Relaxed surfaces of Cs2NaTaTe4 (I-42m)

Miller indices refer to the conventional cell with roughly a = 9.2 Å, c = 7.5 Å. A slab's termination, or an adsorbate's site, needn't be the most stable one. Unless it was free, the lattice is the bulk crystal's, which may come from another functional.

A (101) slab (12 Cs, 6 Na, 6 Ta and 24 Te atoms), relaxed in r2SCAN+rVV10 with the first 24 atoms held:
48
Lattice="9.1654 0 0 0 11.9888 0 0 0 34.1049" pbc="T T F"
Te 7.669 2.347 13.294
Te 3.087 8.342 13.294
Na 0 4.982 14.098
Cs 4.583 4.982 14.098
Cs 0 10.976 14.098
Na 4.583 10.976 14.098
Te 3.087 1.622 14.902
Te 7.669 7.617 14.902
Te 1.496 5.329 16.831
Te 6.079 11.324 16.831
Cs 0 1.478 17.052
Ta 4.583 1.478 17.052
Ta 0 7.473 17.052
Cs 4.583 7.473 17.052
Te 6.079 3.622 17.274
Te 1.496 9.616 17.274
Te 3.087 1.335 19.202
Te 7.669 7.329 19.202
Cs 0 3.969 20.007
Na 4.583 3.969 20.007
Na 0 9.964 20.007
Cs 4.583 9.964 20.007
Te 7.669 0.61 20.811
Te 3.087 6.604 20.811
Cs 8.462 11.16 8.262
Te 7.809 2.789 8.993
Te 2.846 8.967 9.034
Na 3.126 5.933 9.178
Te 5.752 6.332 10.702
Te 1.416 0.332 10.982
Cs 4.67 2.12 11.016
Ta 4.455 8.574 11.07
Ta 0.027 2.517 11.16
Cs 9.06 7.969 11.267
Te 6.18 10.537 11.331
Te 1.685 4.558 11.469
Te 6.268 4.393 22.636
Cs 4.477 0.982 22.838
Te 1.597 10.403 22.774
Ta 4.61 6.434 22.945
Ta 9.037 0.378 23.035
Cs 0.088 6.832 23.088
Te 5.999 8.62 23.123
Te 1.169 2.619 23.403
Na 7.709 3.018 24.927
Te 3.226 6.162 25.111
Te 7.429 11.973 25.071
Cs 3.88 9.781 25.843

A (110) slab (4 Cs, 2 Na, 2 Ta and 8 Te atoms), relaxed in r2SCAN+rVV10:
16
Lattice="7.5455 0 0 3.5876 6.638 0 0 0 29.3419" pbc="T T F"
Cs 8.419 5.286 8.507
Te 4.727 4.474 9.175
Na 0.151 0.007 11.345
Te 8.128 3.063 11.421
Ta 5.516 3.264 11.373
Te 4.556 0.839 11.503
Te 4.722 4.634 13.465
Cs 8.307 4.982 14.645
Cs 2.741 1.663 14.696
Te 6.701 1.315 15.877
Te 2.577 4.159 17.839
Te 6.15 6.382 17.921
Na 5.717 3.326 17.997
Ta 11.083 6.583 17.969
Te 6.706 1.155 20.167
Cs 2.853 1.967 20.835

A (100) slab (6 Cs, 3 Na, 3 Ta and 12 Te atoms), relaxed in r2SCAN+rVV10:
24
Lattice="7.7284 0 0 0 9.1654 0 0 0 28.5373" pbc="T T F"
Te 2.425 1.6 8.219
Te 5.304 7.566 8.219
Na 0 0 9.493
Cs 0 4.583 9.575
Ta 3.864 0 9.688
Cs 3.864 4.583 10.052
Te 5.509 1.43 11.178
Te 2.219 7.735 11.178
Te 1.538 3.09 12.761
Te 6.19 6.076 12.761
Cs 0 0 14.269
Cs 3.864 0 14.269
Ta 0 4.583 14.269
Na 3.864 4.583 14.269
Te 6.19 3.09 15.776
Te 1.538 6.076 15.776
Te 2.219 1.43 17.359
Te 5.509 7.735 17.359
Cs 3.864 4.583 18.485
Ta 3.864 0 18.849
Na 0 0 19.044
Cs 0 4.583 18.963
Te 5.304 1.6 20.318
Te 2.425 7.566 20.318

A (211) slab (6 Cs, 3 Na, 3 Ta and 12 Te atoms), relaxed in r2SCAN+rVV10 with the first 13 atoms held:
24
Lattice="7.5455 0 0 1.6087 11.8804 0 0 0 27.9326" pbc="T T F"
Na 0 0 11.811
Cs 0.804 5.94 11.811
Te 4.544 0.757 12.304
Te 2.793 9.061 12.5
Te 4.772 5.052 12.575
Te 0.632 2.573 13.486
Ta 5.567 2.782 13.622
Cs 6.371 8.722 13.622
Na 3.588 5.563 15.432
Cs 4.392 11.504 15.432
Te 8.131 6.321 15.925
Te 4.772 2.744 16.121
Te 8.36 10.615 16.196
Cs 7.37 10.585 7.85
Te 2.07 7.436 8.574
Te 3.366 11.546 8.988
Cs 2.963 3.174 9.873
Te 5.893 8.111 9.95
Ta 3.506 9.077 9.97
Te 4.354 8.129 16.865
Ta 1.751 8.322 17.168
Cs 0.733 2.888 17.354
Na 6.443 9.428 18.573
Te 1.324 8.104 19.696

A (111) slab (10 Cs, 5 Na, 5 Ta and 20 Te atoms), relaxed in r2SCAN+rVV10 with the first 16 atoms held:
40
Lattice="11.9888 0 0 -4.9819 10.9047 0 0 0 29.926" pbc="T T F"
Te -2.635 6.882 13.156
Te -0.348 10.442 13.156
Te -4.634 10.681 13.528
Cs 0 3.852 14.152
Na 5.994 3.852 14.152
Ta -2.491 9.304 14.152
Cs 3.503 9.304 14.152
Te 8.629 2.159 14.287
Te 3.36 3.03 15.639
Te 5.647 6.59 15.639
Te 1.36 6.83 16.011
Na 0 0 16.635
Cs 5.994 0 16.635
Cs -2.491 5.452 16.635
Ta 3.503 5.452 16.635
Te -2.347 9.212 16.77
Te 2.346 3.702 8.381
Te 4.615 7.233 8.381
Te 0.276 7.526 8.514
Cs 5.315 0.593 8.634
Cs 8.676 5.824 8.634
Ta 2.426 6.144 9.244
Na 11.233 0.486 10.533
Te -1.382 3.424 10.737
Te 3.318 10.739 10.737
Te 6.335 3.633 10.929
Na -0.036 7.727 11.576
Ta 8.447 2.276 11.678
Cs 2.741 2.446 11.812
Cs 5.921 7.395 11.812
Te 2.499 6.098 11.908
Te -0.307 2.795 17.769
Te 4.337 10.023 17.769
Na 1.355 6.833 19.008
Ta 9.929 1.323 19.099
Te 3.833 5.241 19.231
Te 7.765 2.714 19.393
Cs 2.65 1.682 19.563
Cs 6.578 7.795 19.563
Te 11.191 0.513 21.213

A (001) slab (6 Cs, 3 Na, 3 Ta and 12 Te atoms), relaxed in r2SCAN+rVV10:
24
Lattice="9.1654 0 0 0 9.1654 0 0 0 27.2102" pbc="T T F"
Te 1.471 1.471 8.224
Te 7.695 7.695 8.224
Cs 4.583 0 9.578
Cs 0 4.583 9.578
Ta 0 0 9.761
Na 4.583 4.583 10.002
Te 7.63 1.536 11.287
Te 1.536 7.63 11.287
Te 3.069 3.069 12.08
Te 6.096 6.096 12.08
Na 0 0 13.605
Cs 4.583 0 13.605
Cs 0 4.583 13.605
Ta 4.583 4.583 13.605
Te 6.096 3.069 15.13
Te 3.069 6.096 15.13
Te 1.536 1.536 15.923
Te 7.63 7.63 15.923
Na 4.583 4.583 17.208
Ta 0 0 17.45
Cs 4.583 0 17.633
Cs 0 4.583 17.633
Te 7.695 1.471 18.986
Te 1.471 7.695 18.986

A (301) slab (8 Cs, 4 Na, 4 Ta and 16 Te atoms), relaxed in r2SCAN+rVV10 with the first 12 atoms held:
32
Lattice="9.1654 0 0 4.5827 12.4655 0 0 0 28.8263" pbc="T T F"
Te 10.661 5.586 12.172
Cs 4.583 3.594 12.993
Ta 9.165 3.594 12.993
Te 1.496 1.601 13.814
Te 7.669 9.888 13.872
Cs 4.583 7.187 14.413
Na 9.165 7.187 14.413
Te 6.079 0.308 15.013
Te 7.669 4.486 14.954
Cs 4.583 10.781 15.834
Ta 9.165 10.781 15.834
Te 10.661 8.788 16.655
Te 12.023 8.286 8.144
Cs 8.585 5.311 8.716
Te 6.156 10.914 9.22
Na 3.371 5.835 9.826
Ta 4.536 9.045 10.024
Cs 9.106 8.819 10.548
Te 5.937 6.936 10.824
Te 7.643 2.666 11.023
Na 0.11 0.037 11.564
Cs 4.614 0.014 11.658
Te 12.311 9.889 12.066
Te 3.404 4.281 16.268
Na 4.901 1.813 17.517
Te 7.706 11.615 17.802
Cs 9.758 2.599 17.918
Te 5.169 7.734 18.063
Ta 4.415 5.282 18.496
Te 6.481 3.864 19.258
Cs 8.579 7.274 19.541
Te 2.521 5.089 20.227
